Relaxed structures: F-43m CdSe(110) on Cmcm SnSe(010)

2 cells of CdSe(110) on 3 of SnSe(010), with [1-10] along [100]; the film is strained by +3.8% and −1.5% in the plane and −1.6% along its normal. The learned potential PET-MAD placed the film on the substrate, for up to three pairs of terminations. DFT then relaxed up to 6 Å on each side of the interface, with the rest of the substrate held and the rest of the film rigid, and the same atoms of each slab alone.

The interface (22 Cd, 46 Se and 24 Sn atoms), relaxed in r2SCAN+rVV10:
92
Lattice="0 4.2553 0 -12.6852 0 0 0 0 60.48" pbc="T T F"
Sn -11.764 4.089 7.762
Sn -7.536 4.089 7.762
Sn -3.308 4.089 7.762
Se -9.493 2.057 8.008
Se -5.265 2.057 8.008
Se -1.036 2.057 8.008
Se -11.612 4.179 10.462
Se -7.384 4.179 10.462
Se -3.156 4.179 10.462
Sn -9.666 1.94 10.71
Sn -5.438 1.94 10.71
Sn -1.209 1.94 10.71
Sn -11.628 2.128 13.698
Sn -7.4 2.128 13.698
Sn -3.171 2.128 13.698
Se -9.514 0 13.945
Se -5.285 0 13.945
Se -1.057 0 13.945
Se -11.628 2.128 16.404
Se -7.4 2.128 16.404
Se -3.171 2.128 16.404
Sn -9.514 0 16.65
Sn -5.285 0 16.65
Sn -1.057 0 16.65
Sn -11.628 0 19.567
Sn -7.4 0 19.567
Sn -3.171 0 19.567
Se -9.514 2.128 19.813
Se -5.285 2.128 19.813
Se -1.057 2.128 19.813
Se -11.628 0 22.273
Se -7.4 0 22.273
Se -3.171 0 22.273
Sn -9.514 2.128 22.519
Sn -5.285 2.128 22.519
Sn -1.057 2.128 22.519
Se -1.198 0.213 25.529
Sn -11.754 2.578 25.474
Sn -7.493 2.582 25.462
Sn -3.284 2.623 25.597
Se -9.628 0.203 25.724
Se -5.384 0.217 25.802
Se -11.76 2.345 28.212
Se -7.541 2.327 28.155
Sn -1.105 0.35 28.315
Sn -9.643 0.393 28.414
Sn -5.471 0.363 28.53
Se -3.299 2.328 28.488
Se -7.468 0.41 31.29
Se -1.076 0.371 31.308
Cd -2.597 2.5 31.272
Cd -8.774 2.541 31.893
Se -4.318 2.514 33.323
Cd -5.891 0.387 33.395
Cd -12.346 0.381 33.487
Se -10.761 2.51 33.54
Se -7.501 0.374 35.54
Cd -2.821 2.508 35.518
Se -1.241 0.38 35.607
Cd -9.086 2.501 35.611
Cd -12.299 0.373 37.687
Cd -5.956 0.373 37.687
Se -10.713 2.5 37.687
Se -4.371 2.5 37.687
Se -7.542 0.373 39.813
Se -1.2 0.373 39.813
Cd -9.128 2.5 39.813
Cd -2.785 2.5 39.813
Cd -12.299 0.373 41.939
Cd -5.956 0.373 41.939
Se -10.713 2.5 41.939
Se -4.371 2.5 41.939
Se -7.542 0.373 44.064
Se -1.2 0.373 44.064
Cd -9.128 2.5 44.064
Cd -2.785 2.5 44.064
Cd -12.299 0.373 46.19
Cd -5.956 0.373 46.19
Se -10.713 2.5 46.19
Se -4.371 2.5 46.19
Cd -9.082 2.511 48.255
Cd -2.74 2.511 48.255
Se -7.497 0.384 48.35
Se -1.154 0.384 48.35
Se -10.694 2.522 50.382
Se -4.351 2.522 50.382
Cd -12.277 0.394 50.557
Cd -5.934 0.394 50.557
Cd -8.652 2.523 51.98
Cd -2.31 2.523 51.98
Se -7.399 0.395 52.725
Se -1.056 0.395 52.725

The strained slab of F-43m CdSe(110) alone (22 Cd and 22 Se atoms), relaxed in r2SCAN+rVV10:
44
Lattice="0 4.2553 0 -12.6852 0 0 0 0 35.84" pbc="T T F"
Se -7.405 0.391 7.135
Se -1.06 0.399 7.135
Cd -8.66 2.519 7.88
Cd -2.315 2.527 7.878
Cd -12.284 0.402 9.305
Cd -5.941 0.39 9.301
Se -10.703 2.528 9.477
Se -4.359 2.517 9.476
Se -7.504 0.38 11.508
Se -1.162 0.371 11.507
Cd -9.089 2.507 11.601
Cd -2.748 2.497 11.601
Cd -12.306 0.363 13.668
Cd -5.964 0.363 13.668
Se -10.721 2.491 13.668
Se -4.378 2.491 13.668
Se -7.549 0.363 15.793
Se -1.207 0.363 15.793
Cd -9.135 2.491 15.793
Cd -2.792 2.491 15.793
Cd -12.306 0.363 17.919
Cd -5.964 0.363 17.919
Se -10.721 2.491 17.919
Se -4.378 2.491 17.919
Se -7.549 0.363 20.044
Se -1.207 0.363 20.044
Cd -9.135 2.491 20.044
Cd -2.792 2.491 20.044
Cd -12.306 0.363 22.17
Cd -5.964 0.363 22.17
Se -10.721 2.491 22.17
Se -4.378 2.491 22.17
Cd -9.089 2.502 24.236
Cd -2.747 2.502 24.236
Se -7.504 0.375 24.33
Se -1.161 0.375 24.33
Se -10.701 2.513 26.362
Se -4.358 2.513 26.362
Cd -12.284 0.385 26.537
Cd -5.941 0.385 26.537
Cd -8.66 2.514 27.96
Cd -2.317 2.514 27.96
Se -7.406 0.386 28.705
Se -1.063 0.386 28.705
